Relaxed structures from a DFT study of these cases:
- W on Ga's site with added H near the interface of amorphous Al2O3 on amorphous InGaZnO4
- W on Ga's site near the interface of amorphous Al2O3 on amorphous InGaZnO4

They can include metastable forms and reference structures, such as a clean host or a free molecule. Learned potentials proposed many of the starting structures, and made any amorphous part.

A periodic cell (Al52Ga19HIn20O158WZn20, charge +4), relaxed in r2SCAN:
271
Lattice="11 0 0 0 11 0 0 0 25.6374" pbc="T T T"
Ga 8.306 3.684 0.332
O 7.583 9.425 0.284
O 0.264 9.886 0.275
Zn 6.988 0.235 0.486
Zn 3.556 0.54 0.539
In 2.596 3.906 0.52
O 5.681 7.237 0.83
Ga 5.714 5.303 1.051
O 8.973 5.255 1.128
In 10.938 6.063 1.118
In 9.423 8.994 1.092
O 5.925 3.195 1.197
In 3.495 7.418 1.166
O 1.34 7.681 1.233
O 3.872 5.318 1.419
O 3.396 9.793 1.437
O 3.175 2.14 1.618
O 9.101 2.574 1.638
Zn 0.01 2.833 1.671
O 0.506 0.911 1.797
Zn 1.534 9.658 1.791
O 0.943 4.428 2.237
O 6.025 0.225 2.256
Ga 5.937 2.036 2.543
O 9.75 7.417 2.618
O 8.954 10.43 2.589
O 6.411 5.51 2.869
Zn 8.51 5.702 2.98
Ga 10.506 0.197 3.138
In 4.567 9.894 3.124
O 4.104 7.787 3.255
Ga 2.992 1.869 3.389
Zn 8.941 2.758 3.534
O 0.591 9.633 3.557
O 7.226 1.958 3.886
O 4.725 2.513 3.906
Zn 5.018 4.529 3.859
Ga 10.995 7.856 3.897
Ga 1.482 4.726 3.986
O 1.31 6.614 3.991
O 3.221 0.186 4.122
In 6.043 7.275 4.1
In 7.551 10.792 4.162
O 1.752 2.768 4.336
O 9.342 4.452 4.293
O 6.104 9.336 4.394
O 10.116 1.319 4.555
O 3.3 4.943 4.617
Zn 3.078 7.011 4.765
Zn 1.864 10.241 4.957
O 7.817 6.764 5.077
Ga 5.943 2.245 5.487
O 6.208 4.116 5.508
O 8.796 9.814 5.578
Zn 0.284 2.597 5.677
O 4.84 6.777 5.832
O 10.751 7.883 5.794
O 0.934 4.526 5.89
In 8.223 4.83 5.958
O 2.411 8.622 5.999
O 7.053 0.896 6.124
In 2.923 3.696 6.315
O 0.656 10.46 6.511
In 9.694 0.373 6.557
In 8.583 8.02 6.617
O 4.423 2.128 6.651
Zn 0.154 5.929 6.781
Zn 5.609 5.174 7.069
Zn 3.103 0.698 7.201
O 1.743 2.124 7.171
O 9.973 2.387 7.197
W 0.88 8.652 7.172
O 9.357 6.084 7.329
In 4.742 8.159 7.293
O 4.482 10.277 7.432
O 1.531 7.045 7.802
O 6.877 8.628 7.767
In 6.648 10.752 7.81
O 7.454 4.251 7.875
O 4.061 4.316 8.007
O 10.206 8.574 8.216
O 8.7 0.217 8.422
In 8.234 2.43 8.577
Ga 4.607 2.565 8.63
O 5.595 6.393 8.594
O 6.221 1.694 8.774
In 0.502 2.676 8.85
O 1.611 9.519 8.762
Zn 8.701 5.294 9.033
H 1.084 10.381 8.98
O 3.523 0.956 9.277
O 4.039 8.389 9.292
Ga 4.207 10.205 9.418
O 0.525 0.659 9.601
O 9.689 3.666 9.673
Zn 2.234 7.557 9.701
Ga 4.652 5.303 9.805
In 6.394 7.959 9.914
O 6.029 10.178 9.917
O 1.732 3.846 10.022
Ga 10.023 7.845 9.977
O 8.382 6.936 10.094
O 4.653 3.473 10.333
In 9.654 0.141 10.402
O 0.506 6.91 10.434
O 8.146 1.612 10.624
Zn 2.136 0.344 10.688
Zn 6.303 1.099 10.683
O 3.267 6.247 10.677
Ga 3.037 3.2 11.226
O 5.835 6.158 11.23
O 9.745 9.243 11.161
In 1.11 5.261 11.621
O 3.106 9.864 11.556
In 9.242 2.922 11.79
O 2.417 1.683 11.978
Zn 7.765 6.323 11.993
Ga 4.363 7.077 11.993
O 5.632 8.521 12.168
O 10.216 0.931 12.305
O 5.299 1.174 12.256
O 0.107 3.504 12.408
O 8.292 4.615 12.485
Zn 4.864 10.328 12.541
O 2.874 4.438 12.559
Ga 0.902 1.411 12.957
Ga 9.797 8.986 13.026
O 8.243 7.878 13.123
Ga 2.247 9.221 13.181
O 3.256 7.524 13.325
O 0.536 8.337 13.326
O 0.286 5.67 13.541
Ga 6.1 1.948 13.685
O 7.962 2.193 13.731
Ga 6.652 8.525 13.821
O 1.485 10.841 13.811
O 5.938 3.785 13.857
Zn 4.093 4.297 13.941
Al 7.749 4.133 14.099
O 6.286 10.297 14.121
Al 10.968 4.039 14.188
O 0.401 2.235 14.496
Al 0.576 7.03 14.546
O 9.482 10.014 14.518
In 9.416 1.105 14.884
O 9.349 3.902 15.002
O 7.41 5.692 15.002
O 3.099 9.331 14.972
Al 3.608 7.61 15.247
O 5.697 7.704 15.245
O 4.121 5.806 15.29
O 5.42 1.522 15.397
O 3.188 3.473 15.612
O 1.955 6.818 15.562
O 10.176 7.317 15.564
Al 1.929 10.532 15.56
Al 6.235 10.986 15.748
O 0.803 4.295 15.843
Al 5.799 5.853 15.845
Al 2.455 5.121 16.029
Al 8.629 6.55 16.035
Al 9.802 9.055 16.032
Al 1.216 2.523 16.139
O 7.889 0.367 16.288
O 2.207 1.101 16.254
O 8.154 8.312 16.321
O 0.439 9.779 16.307
Al 4.632 2.804 16.408
O 10.429 1.96 16.69
O 5.712 4.21 16.712
Al 9.569 3.578 16.816
O 5.514 9.81 16.822
Al 6.509 8.299 16.979
O 8.842 5.229 17.23
O 3.878 7.741 17.243
O 7.934 2.89 17.358
O 6.595 6.47 17.403
O 2.711 10.258 17.629
Al 7.167 4.459 17.687
O 2.467 5.282 17.791
Al 4.146 9.371 17.847
Al 7.863 1.208 17.857
O 4.26 2.031 17.916
O 1.513 2.688 18.023
Al 0.957 9.674 18.025
Al 2.603 1.129 18.124
Al 2.695 6.942 18.329
O 10.277 3.616 18.536
O 1.349 8.041 18.52
O 10.156 9.178 18.507
O 6.423 0.584 18.648
Al 10.832 1.864 18.677
Al 1.136 4.39 18.677
O 6.732 8.574 18.745
O 0.858 0.286 18.805
O 9.273 0.895 18.85
O 0.101 5.838 18.87
Al 9.434 5.156 19.246
Al 7.183 6.874 19.216
Al 10.687 7.532 19.269
O 7.423 4.858 19.383
O 8.927 6.932 19.362
Al 5.082 1.598 19.474
O 4.511 9.403 19.638
Al 9.441 10.338 19.662
Al 6.341 10.036 19.817
O 3.312 0.968 19.862
O 3.413 6.794 19.94
O 0.441 1.971 20.44
O 1.871 4.298 20.351
O 5.913 6.475 20.407
O 5.96 2.882 20.454
O 7.961 10.215 20.527
Al 0.949 0.239 20.705
Al 6.126 4.701 20.828
Al 4.792 7.834 20.765
O 5.537 0.434 20.888
O 2.072 9.811 20.866
Al 3.738 10.569 20.925
O 9.766 4.783 20.953
O 0.113 7.537 20.998
Al 2.927 5.539 21.085
O 10.435 10.377 21.072
Al 1.289 3.044 21.482
O 6.136 8.867 21.496
O 4.36 4.657 21.687
Al 6.586 1.728 21.814
Al 0.033 5.848 21.827
Al 1.658 8.214 21.789
O 3.578 8.2 22.07
Al 7.575 9.647 22.148
O 8.266 2.385 22.243
O 1.786 6.304 22.19
O 7.187 4.899 22.326
Al 8.884 4.241 22.403
O 0.96 0.52 22.518
O 2.683 2.498 22.514
O 0.396 3.978 22.65
O 3.844 10.955 22.746
Al 4.13 3.418 22.937
Al 10.597 10.253 22.862
O 6.98 0.134 23.023
O 9.04 9.089 23.004
O 5.618 2.475 23.128
O 9.764 5.967 23.111
Al 2.441 0.877 23.279
O 0.76 8.888 23.301
Al 6.582 5.766 23.745
Al 4.102 7.891 23.703
Al 5.332 10.807 23.7
Al 8.72 1.735 23.84
O 5.024 6.447 23.803
Al 9.244 7.481 23.784
O 9.991 0.526 24.203
O 9.321 3.541 24.238
Al 0.112 3.89 24.345
O 7.564 7.167 24.269
O 5.32 9.129 24.303
O 4.067 3.483 24.719
O 2.78 7.976 24.842
O 2.109 0.511 24.931
Al 5.726 2.659 25.005
Al 1.02 8.381 25.025
O 6.698 4.606 25.129
O 5.218 0.821 25.181
O 7.522 1.956 25.164
O 1.03 5.095 25.237
O 10.264 7.629 25.253
Al 6.504 8.204 25.256
O 0.578 2.545 25.397
Al 0.423 0.712 25.501

A periodic cell (Al52Ga19HIn20O158WZn20, charge +4), relaxed in r2SCAN:
271
Lattice="11 0 0 0 11 0 0 0 25.6374" pbc="T T T"
Ga 8.28 3.73 0.327
O 7.539 9.421 0.269
O 0.245 9.895 0.276
Zn 6.957 0.235 0.497
Zn 3.522 0.51 0.535
In 2.573 3.894 0.482
O 5.636 7.247 0.848
Ga 5.663 5.296 1.043
In 10.9 6.089 1.149
In 9.389 9.006 1.058
O 5.85 3.194 1.165
O 8.937 5.274 1.225
In 3.451 7.425 1.159
O 1.307 7.69 1.238
O 3.816 5.32 1.409
O 3.307 9.766 1.426
O 3.166 2.138 1.636
O 9.073 2.602 1.604
Zn 10.974 2.875 1.671
O 0.469 0.948 1.796
Zn 1.45 9.647 1.849
O 5.86 0.207 2.214
O 0.891 4.471 2.271
Ga 5.636 2.021 2.483
O 8.858 10.505 2.477
O 9.698 7.482 2.639
O 6.325 5.509 2.853
Ga 10.393 0.266 3.094
Zn 8.458 5.781 3.065
In 4.406 9.925 3.151
O 3.979 7.796 3.295
Ga 2.799 1.924 3.408
Zn 8.67 2.823 3.431
O 0.461 9.711 3.597
O 7.024 1.915 3.779
O 4.552 2.538 3.919
Zn 4.897 4.556 3.876
O 2.996 0.205 4.037
Ga 1.436 4.807 4.008
In 5.937 7.28 4.032
Ga 10.852 7.957 3.997
In 7.423 10.799 4.021
O 1.16 6.685 4.074
O 1.608 2.856 4.409
O 9.256 4.355 4.44
O 5.988 9.346 4.368
O 9.93 1.409 4.463
O 3.206 5.045 4.674
Zn 2.933 7.067 4.8
O 7.768 6.79 4.926
Zn 1.683 10.358 5.038
Ga 5.93 2.319 5.414
Zn 10.747 3.037 5.367
O 6.144 4.167 5.373
O 8.691 9.895 5.447
O 4.769 7.024 5.91
O 10.594 8 5.876
O 0.798 4.629 5.968
In 7.939 4.869 5.998
O 2.265 8.803 6.106
O 7.158 1.115 6.176
In 9.364 0.576 6.446
In 2.773 3.76 6.398
In 8.452 8.11 6.499
O 0.459 10.733 6.609
O 4.513 2.455 6.685
Zn 10.851 6.064 6.662
O 4.67 10.727 6.773
In 4.401 8.777 6.877
H 0.89 0.502 7.075
O 9.799 2.585 7.095
O 9.031 6.106 7.333
O 1.788 2.115 7.376
Zn 3.421 1.003 7.479
Zn 5.231 6.036 7.484
W 0.774 8.732 7.464
O 6.767 8.658 7.671
O 1.34 7.034 7.77
In 6.513 10.859 7.814
O 3.963 4.704 7.886
O 7.038 4.132 7.957
Ga 5.229 3.328 8.259
O 10.097 8.56 8.334
O 8.555 0.217 8.412
In 8.183 2.412 8.622
In 0.303 3.007 8.716
O 6.117 1.748 8.767
O 1.49 9.55 8.845
O 3.943 8.352 8.885
Zn 8.283 5.384 9.087
O 3.48 0.488 9.344
O 5.986 6.213 9.277
O 10.976 1.083 9.465
Zn 2.36 7.16 9.464
O 9.458 3.834 9.617
In 6.609 8.161 9.794
Zn 1.682 0.518 9.897
O 1.701 3.981 9.907
Ga 4.045 9.88 9.935
O 5.929 10.157 9.904
Ga 10.082 7.814 10.14
O 4.687 3.465 10.188
O 8.395 7.011 10.253
O 0.601 6.885 10.444
In 9.466 0.15 10.491
Ga 4.891 5.277 10.5
Zn 6.017 1.365 10.631
O 8.003 1.647 10.687
O 3.443 6.417 10.794
Ga 2.964 3.051 10.97
O 9.85 9.279 11.258
O 2.2 1.481 11.508
In 1.209 5.257 11.661
O 3.541 9.399 11.692
In 9.223 2.955 11.753
O 5.613 5.867 12.12
Ga 4.429 7.412 12.087
O 6.017 8.446 12.11
Zn 7.667 6.351 12.155
O 5.259 1.158 12.316
O 0.054 3.59 12.325
O 10.178 0.944 12.43
O 2.969 4.221 12.38
O 8.22 4.597 12.461
Zn 5.186 10.273 12.605
Ga 0.977 1.327 12.863
Ga 9.917 8.987 13.134
O 8.436 7.802 13.264
Ga 2.349 9.123 13.255
O 0.625 8.284 13.405
Zn 4.37 4.722 13.53
O 3.295 7.436 13.465
O 0.569 5.619 13.643
Ga 6.074 1.961 13.731
O 7.936 2.164 13.743
O 1.635 10.796 13.727
O 5.965 3.766 13.991
Ga 6.878 8.453 13.981
Al 7.794 4.08 14.101
Al 0.082 3.993 14.155
O 6.402 10.213 14.168
O 0.778 2.333 14.363
O 9.577 9.991 14.622
Al 0.659 7.004 14.665
In 9.42 1.087 14.844
O 9.441 3.836 14.902
O 7.48 5.643 15.013
O 3.193 9.305 15.026
O 4.167 5.724 15.278
Al 3.682 7.564 15.323
O 5.742 7.638 15.258
O 5.408 1.458 15.408
Al 1.998 10.512 15.51
O 3.117 3.416 15.719
O 2.028 6.804 15.7
O 10.249 7.293 15.667
Al 5.851 5.761 15.846
Al 6.269 10.959 15.78
O 0.743 4.273 15.963
Al 8.678 6.526 16.049
Al 1.428 2.525 16.073
Al 2.496 5.069 16.051
Al 9.876 9.04 16.194
O 7.919 0.336 16.279
O 2.3 1.025 16.262
O 8.159 8.291 16.255
O 0.573 9.721 16.279
Al 4.634 2.791 16.387
O 10.539 1.903 16.546
Al 9.767 3.576 16.721
O 5.762 4.154 16.745
O 5.566 9.761 16.832
Al 6.541 8.241 16.983
O 8.932 5.179 17.201
O 8.063 2.856 17.279
O 3.964 7.692 17.279
O 6.673 6.421 17.388
Al 7.266 4.382 17.654
O 2.8 10.225 17.71
Al 7.922 1.199 17.824
O 2.542 5.228 17.821
O 4.321 1.998 17.909
Al 4.219 9.327 17.875
O 1.573 2.614 18.02
Al 1.071 9.645 17.99
Al 2.681 1.091 18.119
Al 2.731 6.898 18.325
O 10.148 9.139 18.335
O 10.353 3.556 18.497
O 1.382 8.01 18.514
O 6.486 0.569 18.64
Al 10.906 1.811 18.625
Al 1.189 4.327 18.65
O 6.781 8.529 18.741
O 0.883 0.22 18.794
O 9.337 0.854 18.793
O 0.158 5.788 18.85
Al 9.49 5.101 19.195
Al 7.229 6.816 19.192
Al 10.729 7.48 19.211
O 8.978 6.893 19.301
O 7.479 4.81 19.355
Al 5.133 1.574 19.462
Al 9.483 10.292 19.593
O 4.573 9.369 19.657
Al 6.393 10.008 19.803
O 3.362 0.95 19.866
O 3.439 6.773 19.944
O 0.465 1.923 20.415
O 1.88 4.261 20.352
O 5.954 6.438 20.386
O 5.995 2.859 20.454
O 8.014 10.18 20.502
Al 0.976 0.197 20.677
Al 6.16 4.67 20.811
Al 4.833 7.799 20.771
O 5.587 0.405 20.879
O 9.785 4.768 20.921
O 2.115 9.785 20.859
Al 3.777 10.548 20.915
O 0.134 7.526 20.95
O 10.475 10.3 21.013
Al 2.937 5.508 21.069
Al 1.271 3.014 21.472
O 6.182 8.827 21.505
O 4.378 4.64 21.677
Al 6.607 1.71 21.816
Al 0.033 5.851 21.784
Al 1.679 8.191 21.768
O 3.6 8.163 22.066
Al 7.602 9.642 22.134
O 1.784 6.275 22.17
O 8.284 2.377 22.254
O 7.208 4.883 22.322
Al 8.914 4.228 22.384
O 0.959 0.482 22.493
O 2.671 2.48 22.506
O 0.35 3.927 22.646
O 3.854 10.945 22.732
Al 10.609 10.23 22.826
Al 4.127 3.394 22.911
O 6.991 0.118 23.021
O 9.059 9.087 22.997
O 5.617 2.455 23.118
O 9.773 5.969 23.079
Al 2.437 0.854 23.257
O 0.762 8.863 23.286
Al 6.595 5.757 23.734
Al 4.093 7.871 23.706
Al 5.335 10.792 23.693
O 5.04 6.443 23.828
Al 9.246 7.474 23.77
Al 8.714 1.737 23.86
O 9.998 0.537 24.195
O 9.305 3.558 24.267
Al 0.096 3.901 24.348
O 7.568 7.162 24.27
O 5.295 9.118 24.302
O 4.055 3.483 24.693
O 2.758 7.951 24.831
O 2.091 0.517 24.914
Al 5.705 2.638 24.99
Al 1.006 8.382 25.023
O 6.702 4.623 25.142
O 5.185 0.81 25.171
O 7.496 1.951 25.165
O 10.248 7.627 25.249
Al 6.473 8.183 25.249
O 0.991 5.11 25.254
O 0.587 2.565 25.408
Al 0.41 0.722 25.494

A periodic cell (Al52Ga19HIn20O158WZn20), relaxed in r2SCAN:
271
Lattice="11 0 0 0 11 0 0 0 25.6374" pbc="T T T"
O 7.579 9.458 0.223
O 0.282 9.91 0.235
Ga 8.307 3.74 0.322
In 2.57 3.921 0.513
Zn 6.972 0.236 0.69
Zn 3.551 0.515 0.679
O 5.687 7.198 0.705
Ga 5.691 5.281 1.051
O 8.955 5.34 1.071
In 10.938 6.125 1.119
In 3.543 7.479 1.147
In 9.416 9.056 1.059
O 5.848 3.181 1.165
O 1.375 7.707 1.153
O 3.844 5.357 1.325
O 9.106 2.668 1.617
O 3.127 2.158 1.689
Zn 0.016 2.897 1.71
O 3.292 9.862 1.692
O 0.403 0.954 1.761
Zn 1.42 9.616 1.854
O 0.951 4.527 2.165
O 5.816 0.209 2.388
O 8.778 10.582 2.44
Ga 5.726 2.065 2.552
O 9.727 7.525 2.553
O 6.401 5.508 2.817
Zn 8.497 5.795 2.953
Ga 10.342 0.288 3.099
O 4.219 7.717 3.161
Ga 2.865 2.026 3.488
Zn 8.828 2.862 3.516
O 0.41 9.73 3.545
In 4.193 9.879 3.575
O 7.115 2.043 3.801
O 4.615 2.658 3.928
O 1.156 6.741 3.895
Zn 4.995 4.662 3.958
Ga 1.36 4.872 3.982
Ga 10.792 7.963 4.016
In 6.081 7.29 4.114
In 7.33 10.852 4.086
O 1.523 2.976 4.218
O 9.401 4.532 4.234
O 2.949 0.462 4.5
O 10.041 1.46 4.481
O 3.22 5.119 4.604
Zn 2.979 7.105 4.6
O 5.911 9.377 4.667
O 7.97 6.875 4.875
Zn 1.567 10.175 5.088
O 3.009 8.899 5.362
O 8.706 9.972 5.4
Ga 5.967 2.454 5.481
O 6.273 4.279 5.461
Zn 0.228 2.795 5.659
In 8.289 4.946 5.934
O 10.684 8.081 5.865
O 0.894 4.792 5.961
O 5.083 6.775 5.966
O 7.092 1.093 6.101
In 9.427 0.633 6.423
In 2.873 4.062 6.456
In 8.564 8.186 6.493
O 4.406 2.442 6.598
O 0.339 10.572 6.575
Zn 3.105 0.944 6.655
Zn 0.119 6.339 6.665
In 4.682 8.622 6.744
O 1.692 2.354 7.088
O 9.807 2.676 7.055
O 4.587 10.67 7.213
Zn 5.683 5.438 7.318
O 9.293 6.301 7.35
O 1.594 7.606 7.596
O 6.85 8.797 7.656
O 7.404 4.425 7.812
W 0.76 9.201 7.797
In 6.639 10.959 7.816
O 4.067 4.559 8.102
O 2.166 10.337 8.287
O 8.624 0.397 8.402
O 10.083 8.838 8.508
In 8.189 2.613 8.578
Ga 4.562 2.766 8.559
O 6.204 1.926 8.719
In 0.334 3.041 8.705
O 4.109 8.508 8.908
Zn 8.479 5.555 9.018
Ga 4.066 10.393 9.051
O 5.915 6.247 9.192
O 3.613 1.244 9.274
O 0.045 1.112 9.516
Zn 2.313 7.581 9.528
H 1.063 9.027 9.525
O 9.548 3.912 9.637
In 6.313 8.237 9.697
Zn 1.83 0.735 9.858
O 5.822 10.403 9.871
O 1.776 3.835 9.982
Ga 4.731 5.323 10.246
O 8.289 7.099 10.236
Ga 9.99 7.843 10.187
O 4.663 3.465 10.412
O 0.472 6.814 10.362
In 9.48 0.209 10.485
Zn 6.103 1.393 10.624
O 8.039 1.728 10.676
O 3.235 6.419 10.701
Ga 3.003 2.978 11.185
O 9.83 9.331 11.301
O 2.234 1.371 11.638
In 1.236 5.26 11.581
In 9.226 3.082 11.681
O 3.32 9.334 11.731
O 5.452 5.951 11.967
Zn 7.489 6.352 11.987
Ga 4.22 7.507 11.952
O 5.856 8.521 12
O 5.183 1.239 12.274
O 0.058 3.59 12.299
Zn 4.954 10.343 12.303
O 10.114 0.991 12.535
O 2.875 4.21 12.529
O 8.175 4.659 12.464
Ga 0.936 1.267 12.915
Ga 9.812 8.921 13.117
O 8.282 7.798 13.226
Ga 2.276 9.111 13.271
Zn 4.405 4.895 13.39
O 0.551 8.258 13.411
O 3.262 7.357 13.482
O 0.579 5.594 13.617
Ga 5.965 2.018 13.708
O 7.824 2.193 13.764
Ga 6.671 8.49 13.786
O 1.512 10.75 13.835
O 5.908 3.835 13.993
Al 0.097 3.975 14.104
Al 7.766 4.078 14.078
O 6.249 10.241 14.07
O 0.865 2.376 14.351
Al 0.653 6.963 14.632
O 9.524 9.967 14.588
In 9.347 1.086 14.755
O 9.445 3.802 14.855
O 7.472 5.593 15.057
O 3.106 9.244 15.069
O 5.738 7.626 15.231
O 4.14 5.7 15.316
Al 3.646 7.52 15.304
O 5.349 1.47 15.401
O 10.216 7.252 15.601
Al 1.929 10.456 15.571
O 1.986 6.769 15.722
Al 6.203 10.944 15.687
O 3.078 3.384 15.796
Al 5.83 5.717 15.832
O 0.697 4.249 16.007
Al 1.412 2.496 16.074
Al 2.475 5.043 16.056
Al 8.656 6.506 16.053
Al 9.845 8.997 16.07
O 7.854 0.319 16.22
O 2.259 0.979 16.3
Al 4.604 2.772 16.415
O 8.198 8.264 16.354
O 0.489 9.682 16.356
O 10.526 1.869 16.506
Al 9.8 3.564 16.676
O 5.742 4.123 16.776
O 5.542 9.759 16.803
Al 6.529 8.233 16.938
O 8.07 2.822 17.247
O 8.94 5.155 17.197
O 3.96 7.667 17.283
O 6.659 6.404 17.375
Al 7.278 4.343 17.625
O 2.755 10.173 17.737
Al 7.909 1.158 17.775
O 2.524 5.206 17.833
O 4.299 1.95 17.932
Al 4.204 9.308 17.857
O 1.55 2.583 18.043
Al 2.647 1.048 18.143
Al 1.014 9.595 18.066
Al 2.737 6.872 18.325
O 10.334 3.524 18.491
O 1.381 7.953 18.545
O 10.195 9.105 18.536
O 6.491 0.543 18.644
Al 10.89 1.79 18.628
Al 1.171 4.303 18.649
O 6.758 8.511 18.718
O 0.874 0.211 18.826
O 9.323 0.823 18.769
O 0.136 5.754 18.888
Al 9.47 5.058 19.208
Al 7.213 6.797 19.157
O 7.473 4.755 19.335
O 8.955 6.845 19.327
Al 10.71 7.449 19.266
Al 5.126 1.527 19.472
O 4.564 9.345 19.646
Al 9.488 10.303 19.654
Al 6.39 9.976 19.796
O 3.342 0.908 19.895
O 3.459 6.739 19.942
O 1.892 4.239 20.346
O 0.455 1.921 20.437
O 5.955 6.397 20.357
O 5.998 2.81 20.46
O 8.002 10.176 20.516
Al 0.985 0.204 20.713
Al 6.163 4.63 20.793
Al 4.846 7.769 20.754
O 5.574 0.36 20.878
O 9.779 4.714 20.936
O 2.086 9.762 20.855
Al 3.769 10.493 20.946
O 0.12 7.487 20.996
Al 2.956 5.477 21.064
O 10.459 10.366 21.082
Al 1.302 2.996 21.479
O 6.206 8.781 21.47
O 4.386 4.581 21.648
Al 6.604 1.661 21.827
Al 0.057 5.791 21.81
Al 1.676 8.175 21.776
O 3.616 8.211 22.032
Al 7.598 9.616 22.144
O 1.823 6.272 22.16
O 8.273 2.34 22.256
O 7.2 4.855 22.304
Al 8.891 4.197 22.393
O 1.011 0.48 22.528
O 2.699 2.462 22.505
O 0.423 3.961 22.637
O 3.877 10.931 22.764
Al 4.147 3.375 22.93
Al 10.623 10.245 22.874
O 6.986 0.098 23.011
O 9.069 9.077 22.994
O 5.615 2.4 23.134
O 9.778 5.944 23.079
Al 2.478 0.857 23.312
O 0.787 8.864 23.278
Al 6.587 5.745 23.717
O 5.028 6.418 23.653
Al 4.142 7.887 23.666
Al 9.272 7.46 23.765
Al 5.356 10.809 23.751
Al 8.72 1.726 23.877
O 10.017 0.537 24.189
O 9.326 3.537 24.214
O 7.578 7.154 24.211
Al 0.116 3.917 24.339
O 5.361 9.107 24.258
O 4.056 3.453 24.699
O 2.838 8.051 24.811
O 2.152 0.536 24.972
Al 5.719 2.622 25.025
Al 1.054 8.396 25.017
O 6.694 4.588 25.099
O 5.208 0.786 25.243
O 7.516 1.937 25.184
O 1.014 5.148 25.187
O 10.278 7.659 25.217
Al 6.547 8.204 25.222
O 0.604 2.58 25.383
Al 0.447 0.745 25.524
